Relaxed structures: amorphous Ge33As7Se60

A learned potential made each cell by melting and quenching, and set its density. DFT then relaxed only the atoms.

A cell of the glass (As6Ge27Se49), relaxed in r2SCAN-D3:
82
Lattice="13.4895 0 0 0 13.4895 0 0 0 13.4895" pbc="T T T"
Ge 7.622 4.826 0.023
Se 2.854 4.94 0.05
Ge 7.574 10.626 0.054
Ge 7.64 2.438 0.274
Se 10.692 8.262 0.479
Se 5.387 1.935 0.65
Ge 10.408 10.547 1.231
Se 0.491 1.961 1.677
Se 2.449 12.019 1.742
Ge 1.447 7.221 1.812
Se 9.161 1.901 2.039
Se 11.927 5.369 2.041
Ge 3.419 3.719 2.171
Se 8.23 10.14 2.286
As 7.408 5.69 2.405
Se 3.778 8.538 2.371
Ge 1.278 0.157 3.04
Ge 13.468 3.791 3.174
As 11.02 12.035 3.215
Se 5.193 5.248 3.285
Se 0.282 8.899 3.305
Ge 2.231 10.164 3.268
Se 5.885 12.451 3.329
Ge 8.167 3.543 3.473
Se 1.814 5.305 3.561
Se 13.14 12.414 4.253
As 10.725 9.873 4.383
Se 2.735 1.057 4.641
Ge 4.23 7.273 4.589
Se 9.597 4.924 4.801
Ge 4.154 12.655 4.946
Se 6.658 2.484 4.969
Ge 7.058 0.13 5.057
Se 6.502 8.018 5.176
Se 12.924 3.202 5.343
Se 2.924 10.699 5.471
As 8.666 10.562 5.574
Se 9.228 12.944 5.746
Ge 12.458 5.674 5.932
As 12.102 9.652 6.446
Se 3.723 3.768 6.657
Se 5.488 13.221 6.808
Se 0.953 6.805 6.954
Ge 9.244 4.471 7.106
Ge 6.295 7.266 7.4
Se 9.833 9.441 7.369
Se 12.587 11.845 7.378
Se 8.996 2.174 7.743
Ge 2.713 5.587 7.835
Se 1.372 0.911 8.04
Se 7.147 5.122 8.016
Se 11.208 5.282 8.111
Se 4.154 7.387 8.407
Ge 2.983 2.577 8.551
Se 7.383 8.875 8.841
As 11.036 2.054 8.994
Se 5.691 10.371 9.411
Ge 12.064 11.55 9.678
Se 4.47 1.142 9.823
Se 2.168 4.373 9.849
Se 2.469 11.024 9.789
Ge 2.467 13.39 9.875
Se 11.156 9.365 10.141
Se 10.523 13.376 10.133
Ge 10.159 2.938 11.196
Ge 0.558 11.522 11.183
Se 8.205 1.639 11.632
Se 6.103 5.21 11.736
Ge 5.333 9.59 11.658
Se 13.134 6.433 11.777
Se 1.267 0.17 11.918
Se 3.476 8.193 11.974
Se 9.634 5.323 12.108
Ge 4.351 3.321 12.196
Ge 12.191 8.616 12.183
Se 7.358 8.558 12.387
Se 12.126 2.729 12.557
Se 9.497 11.863 12.922
Se 5.47 11.563 13.043
Se 0.245 10.176 13.09
Ge 11.849 4.982 13.181
Ge 4.735 6.692 13.472

A cell of the glass (As6Ge27Se49), relaxed in r2SCAN-D3:
82
Lattice="13.4895 0 0 0 13.4895 0 0 0 13.4895" pbc="T T T"
Se 4.092 5.855 0.569
Se 8.209 12.829 0.764
Ge 1.312 12.227 0.945
Ge 6.261 0.715 1.029
Ge 11.481 3.839 0.967
Se 12.671 1.655 1.254
Se 7.416 5.763 1.554
Se 0.327 5.493 1.689
Se 4.693 12.583 1.809
Ge 8.364 3.583 1.912
Se 2.792 2.439 2.053
Ge 2.612 4.807 2.068
Se 10.955 7.312 2.587
Se 7.693 9.336 2.767
Se 6.733 2.129 2.87
Se 2.132 8.727 2.869
Ge 11.098 9.768 2.865
Ge 8.666 7.145 3.045
As 0.225 10.206 3.06
Se 10.279 3.613 3.195
Se 3.484 5.458 4.188
Ge 2.094 7.307 4.744
Se 0.82 0.042 4.814
Ge 8.215 10.17 4.924
Se 10.862 0.299 5.04
Se 7.41 12.438 5.051
Se 8.243 6.19 5.206
Se 13.285 6.931 5.157
Ge 0.929 11.159 5.208
Se 10.498 9.946 5.353
Se 4.287 0.987 5.48
Se 0.806 3.219 5.575
As 3.327 10.501 5.641
As 10.366 6.85 6.031
Se 8.076 2.475 6.103
Se 6.849 8.994 6.429
As 8.972 0.164 6.482
As 12.741 0.141 6.637
Ge 13.276 5.1 6.643
Se 3.014 8.343 6.671
Ge 5.883 2.142 6.859
Se 10.999 4.76 7.173
Se 13.123 11.284 7.208
Ge 2.283 3.35 7.444
Se 4.603 4.184 7.353
Ge 3.822 0.126 7.646
Se 3.418 11.314 7.935
Ge 6.742 10.858 8.005
Ge 9.835 8.259 8.105
Se 1.284 5.227 8.49
Se 9.327 10.731 8.545
Se 2.021 1.303 8.645
Se 5.821 0.794 8.781
Se 11.992 8.248 9.136
Se 7.458 5.212 9.229
Ge 8.19 7.371 9.727
Se 6.304 8.915 9.703
Ge 5.212 4.5 10.078
Se 4.004 6.645 10.45
Se 8.726 0.04 10.545
Se 12.565 1.243 10.711
Ge 0.512 12.756 10.856
As 9.289 11.224 10.955
Ge 11.479 7.37 11.263
Se 5.283 12.108 11.36
Se 12.365 5.162 11.464
Ge 6.939 10.426 11.479
Se 2.097 3.46 11.65
Se 9.195 7.609 11.904
Ge 2.725 5.696 12.166
Se 2.498 0.013 12.377
Se 5.556 2.108 12.706
Ge 9.413 0.708 12.762
Se 12.917 8.428 12.839
Ge 11.862 0.596 12.863
Ge 0.433 6.283 12.883
Se 12.688 11.837 12.95
Se 8.971 3.067 13.055
Ge 3.214 2.108 13.212
Se 6.109 9.299 13.392
Se 2.395 10.203 13.364
Ge 4.547 11.096 13.388

A cell of the glass (As6Ge27Se49), relaxed in r2SCAN-D3:
82
Lattice="13.4895 0 0 0 13.4895 0 0 0 13.4895" pbc="T T T"
Se 3.353 4.837 0.349
Se 11.238 10.62 0.373
Se 0.767 8.729 0.567
Se 7.921 10 0.629
Se 3.904 0.741 0.733
Ge 5.877 8.911 0.73
Se 13.381 5.032 1.175
Ge 0.497 2.614 1.491
Se 4.219 10.382 1.547
Ge 6.12 1.018 1.642
Se 9.925 0.451 1.824
Se 10.163 7.339 1.904
Se 5.96 6.86 2.054
Ge 3.152 6.566 2.394
Ge 3.696 3.25 2.565
Ge 11.582 5.543 2.593
Se 13.2 12.114 2.621
Se 9.712 4.075 2.677
Se 6.187 3.056 2.777
Se 6.467 12.671 3.137
Ge 10.519 2.03 3.484
Ge 8.729 13.04 3.664
Se 12.92 2.28 3.928
Se 9.486 10.841 4.083
Se 3.322 5.021 4.192
Se 12.687 8.944 4.212
Ge 11.819 11.111 4.304
Ge 0.25 0.018 4.439
Se 2.57 0.458 4.732
Se 12.495 5.617 4.799
Se 8.941 7.377 5.147
Se 9.29 1.189 5.314
Se 2.382 10.296 5.439
Ge 11.3 7.526 5.493
Se 12.489 12.512 6.151
Se 5.074 7.887 6.266
Ge 3.091 12.297 6.421
Se 6.312 4.29 6.744
Se 5.422 12.325 6.732
As 5.477 1.248 6.815
Se 1.196 7.067 7.148
Ge 2.95 8.664 7.101
Ge 8.98 8.28 7.339
Ge 0.083 1.814 7.515
Se 11.534 3.448 7.463
Se 8.102 10.414 7.515
Se 11.302 8.016 7.801
Ge 5.664 6.274 7.871
Se 2.019 3.324 7.975
Ge 3.498 1.556 8.383
Se 7.209 1.133 8.453
Se 2.205 13.023 8.516
As 7.71 3.504 8.596
Se 7.705 6.998 9.001
Se 3.262 9.645 9.199
As 1.302 6.37 9.392
Se 4.114 5.698 9.644
Ge 7.049 9.561 9.631
Ge 11.362 2.885 9.675
Se 12.986 1.123 9.955
Ge 1.427 8.574 10.339
Ge 5.936 4.069 10.385
Se 12.93 9.891 10.525
Se 4.309 2.09 10.743
Se 9.258 9.782 10.701
Se 9.491 2.259 10.92
Se 12.291 4.594 11.098
Se 4.856 11.639 11.316
Ge 0.462 2.717 11.727
Se 5.502 7.846 12.101
Ge 5.165 0.292 12.263
Se 7.049 4.325 12.534
As 2.517 8.32 12.536
As 8.745 8.365 12.528
Ge 10.66 3.539 12.823
Ge 13.331 10.481 12.781
Ge 3.251 10.678 12.855
Se 1.445 12.243 12.948
Se 7.347 0.644 13.103
As 11.046 8.252 13.347
Se 12.32 1.592 13.385
Ge 5.465 5.825 13.418

A cell of the glass (As6Ge27Se49), relaxed in r2SCAN-D3:
82
Lattice="13.4895 0 0 0 13.4895 0 0 0 13.4895" pbc="T T T"
Se 3.992 5.767 0.095
Se 10.816 6.019 0.115
Se 9.902 9.777 0.438
Se 11.227 0.999 0.611
Ge 5.509 7.368 0.961
Se 7.731 6.432 1.242
Se 0.115 3.805 1.381
Ge 4.314 0.019 1.621
Se 2.635 1.723 1.841
Ge 11.557 4.886 2.012
As 12.803 7.872 1.995
Ge 13.248 10.956 2.149
Ge 11.145 9.71 2.445
Se 6.359 0.729 2.576
Se 7.634 10.668 2.633
Se 1.153 9.151 2.869
Se 3.905 11.596 3.004
Se 9.782 3.537 3.101
Se 4.621 7.964 3.073
Se 5.545 3.847 3.308
Se 0.4 12.909 3.334
Se 8.263 7.289 3.571
Se 12.363 6.303 3.738
Ge 6.138 12.112 3.691
Ge 3.354 2.995 3.755
Se 2.279 5.064 4.116
Ge 9.492 10.633 4.113
Ge 4.546 5.85 4.151
Se 12.915 2.698 4.43
Ge 8.639 5.244 4.585
Se 10.215 12.863 4.643
Ge 12.484 12.366 5.182
Ge 10.699 2.836 5.48
Se 2.961 1.615 5.76
Se 12.546 10.139 6.016
Se 6.343 12.632 5.964
Se 8.961 9.427 6.111
Ge 0.614 1.993 6.291
Se 10.455 5.396 6.266
Se 5.355 6.308 6.349
Ge 7.05 4.638 6.476
Se 3.031 11.141 6.559
Se 6.321 2.486 6.962
Ge 1.128 9.943 7.18
Ge 7.45 10.908 7.189
Se 13.207 13.475 7.152
Se 1.257 7.582 7.307
Se 13.463 3.771 7.745
Ge 4.129 3.24 7.866
As 8.9 4.969 8.148
Se 5.918 9.442 8.29
As 4.324 11.195 8.622
Se 8.338 12.522 8.677
Se 8.782 7.195 8.884
Se 3.808 1.115 9.18
Ge 0.825 7.911 9.63
Se 0.687 10.413 9.579
Se 5.281 5.414 9.719
Ge 0.312 2.98 9.934
Se 12.305 6.931 10.213
Se 0.312 0.606 10.27
Se 10.616 10.307 10.445
Ge 6.933 7.208 10.559
Ge 3.022 10.169 10.622
As 8.327 11.134 10.64
Se 2.165 4.181 10.77
Se 2.753 7.773 10.927
Ge 3.247 2.095 11.252
Se 11.991 3.648 11.39
Ge 5.454 4.746 11.981
As 10.665 13.466 11.992
Se 7.696 5.375 12.249
Se 8.351 12.923 12.278
As 1.396 0.778 12.384
Se 5.279 2.439 12.417
Ge 13.07 5.851 12.396
Ge 11.27 11.152 12.581
Se 4.452 12.743 12.882
Ge 12.998 2.287 13.172
Se 5.733 9.363 13.181
Se 0.072 10.92 13.245
Ge 3.487 10.457 13.304

A cell of the glass (As6Ge27Se49), relaxed in r2SCAN-D3:
82
Lattice="13.4895 0 0 0 13.4895 0 0 0 13.4895" pbc="T T T"
Se 3.444 7.59 0.055
As 5.273 9.105 0.115
Ge 13.098 6.588 0.185
Se 11.856 0.59 0.549
Se 7.507 5.748 0.518
Se 1.386 11.613 0.524
Ge 6.424 0.283 1.146
Se 10.838 6.972 1.209
Se 9.347 10.596 1.179
Ge 9.786 1.352 1.401
Se 1.829 1.938 1.408
Ge 2.838 13.26 1.425
Se 9.663 3.638 1.668
Se 0.902 6.132 2.149
Ge 13.209 1.367 2.353
Se 5.801 2.178 2.404
Se 6.008 8.783 2.404
Ge 13.463 11.045 2.372
Ge 6.454 6.422 2.56
Ge 3.341 7.51 2.566
Ge 11.055 10.509 2.823
Se 6.753 12.181 2.886
Se 4.493 5.321 3.111
As 11.041 8.095 3.373
Se 9.523 0.744 3.721
Se 3.213 12.879 3.724
Se 12.775 3.125 3.774
Ge 13.425 7.682 3.779
Ge 5.375 0.376 3.875
Se 1.248 9.655 3.879
Se 13.365 12.968 3.928
Ge 10.305 3.234 4.076
Se 8.161 6.049 4.239
Ge 10.949 12.34 4.743
Se 8.441 9.909 5.66
Se 5.092 10.852 5.725
Se 13.334 6.423 5.773
Se 5.775 1.189 6.011
As 2.218 5.811 5.983
Ge 7.76 7.621 5.986
Se 2.157 3.59 6.325
Se 5.498 7.295 6.565
Se 12.331 9.834 6.562
Ge 5.034 12.733 7.142
Se 11.975 0.269 7.295
Ge 10.091 9.373 7.27
Se 9.16 2.71 7.373
Ge 4.891 9.39 7.626
Se 9.426 7.109 7.663
Se 2.488 9.058 7.7
Se 2.738 13.097 7.711
As 9.534 0.351 7.888
Ge 12.164 11.569 8.214
Ge 2.843 3.3 8.805
Se 5.272 3.345 8.85
Ge 2.384 11.07 8.942
Se 12.337 3.566 8.963
Se 6.466 12.592 8.957
Se 10.061 10.868 9.143
Ge 7.189 5.287 9.176
Ge 10.023 3.062 9.554
Ge 5.945 10.287 9.829
Se 0.265 11.461 9.944
Se 2.133 5.372 10.147
Se 9.855 0.769 10.229
Se 12.364 7.268 10.164
Ge 13.239 5.099 10.481
Se 5.753 6.786 10.527
Se 2.631 1.664 10.8
Se 3.722 10.773 10.835
Ge 5.284 1.899 10.974
Se 8.713 4.373 10.968
Se 8.841 8.337 11.505
As 0.234 8.276 11.866
As 2.641 3.618 12.25
Ge 6.825 7.472 12.523
Se 4.889 3.793 12.629
Se 12.216 9.955 12.627
Se 12.734 4.442 12.723
Se 8.265 0.544 13.214
Ge 10.204 8.921 13.284
Se 4.582 13.097 13.288

A cell of the glass (As4Ge26Se47), relaxed in r2SCAN-D3:
77
Lattice="13.221 0 0 0 13.221 0 0 0 13.221" pbc="T T T"
Ge 11.156 3.96 0.111
Se 0.63 12.271 0.148
Ge 9.303 0.624 0.273
Se 1.551 5.319 0.339
Se 11.323 9.748 0.343
Ge 2.819 11.094 0.665
Se 3.055 1.763 0.823
Ge 1.098 3.049 0.838
Se 7.178 13.001 0.893
Se 7.014 6.146 1.109
Se 1.705 8.788 1.05
Ge 4.474 3.672 1.237
Ge 3.777 7.666 1.445
Ge 9.308 9.132 1.47
Ge 12.068 11.568 1.598
Se 10.861 0.38 2.016
Ge 8.032 4.074 2.207
As 2.998 5.434 2.236
Ge 9.749 6.77 2.292
Se 11.656 4.521 2.384
Se 6.05 2.764 2.701
Se 5.214 8.986 2.828
Se 0.148 2.917 2.981
Se 2.534 12.006 2.992
Se 8.885 10.569 3.32
Se 12.73 10.944 3.81
Se 7.957 6.462 4.008
Ge 3.774 10.414 4.115
Se 11.344 7.442 4.438
Ge 10.746 9.84 4.611
Se 5.402 11.864 5.128
Se 3.712 2.1 5.336
Se 10.316 3.714 5.377
Se 4.86 5.882 5.375
Se 2.295 9.089 5.46
Ge 9.651 5.994 5.572
Se 1.194 5.124 6.02
Se 7.458 9.382 6.184
Ge 3.399 4.236 6.273
Ge 3.874 7.703 6.562
Se 0.194 2.021 6.929
As 10.476 10.895 6.921
Se 12.823 11.06 7.336
Ge 11.208 2.769 7.389
Ge 5.494 9.207 7.535
Ge 5.059 11.585 7.476
Se 10.221 0.624 7.634
Ge 4.374 1.587 7.586
Se 8.857 6.037 7.775
Ge 12.55 0.103 8.061
Se 6.712 1.406 8.063
Ge 8.319 8.306 8.083
Ge 1.149 5.837 8.27
Se 3.221 12.848 8.294
Se 3.952 3.731 8.532
Se 12.338 6.989 8.548
Se 3.106 7.062 8.723
As 7.065 12.353 8.667
Se 10.144 9.545 8.898
Se 10.503 3.5 9.526
Se 6.449 8.319 9.522
Se 0.972 4.297 10.05
Ge 12.007 5.219 10.113
Se 0.342 0.213 10.152
Se 2.352 10.338 10.728
Se 5.856 12.027 10.736
Ge 13.206 11.117 11.029
Se 9.7 12.629 11.505
Ge 1.931 8.134 11.629
As 6.237 5.964 12.075
Se 5.061 3.932 12.155
Se 11.141 6.055 12.172
Ge 7.654 11.623 12.234
Se 12.688 2.424 12.438
Se 4.537 7.833 12.386
Se 8.988 2.966 12.928
Se 7.705 9.339 12.916
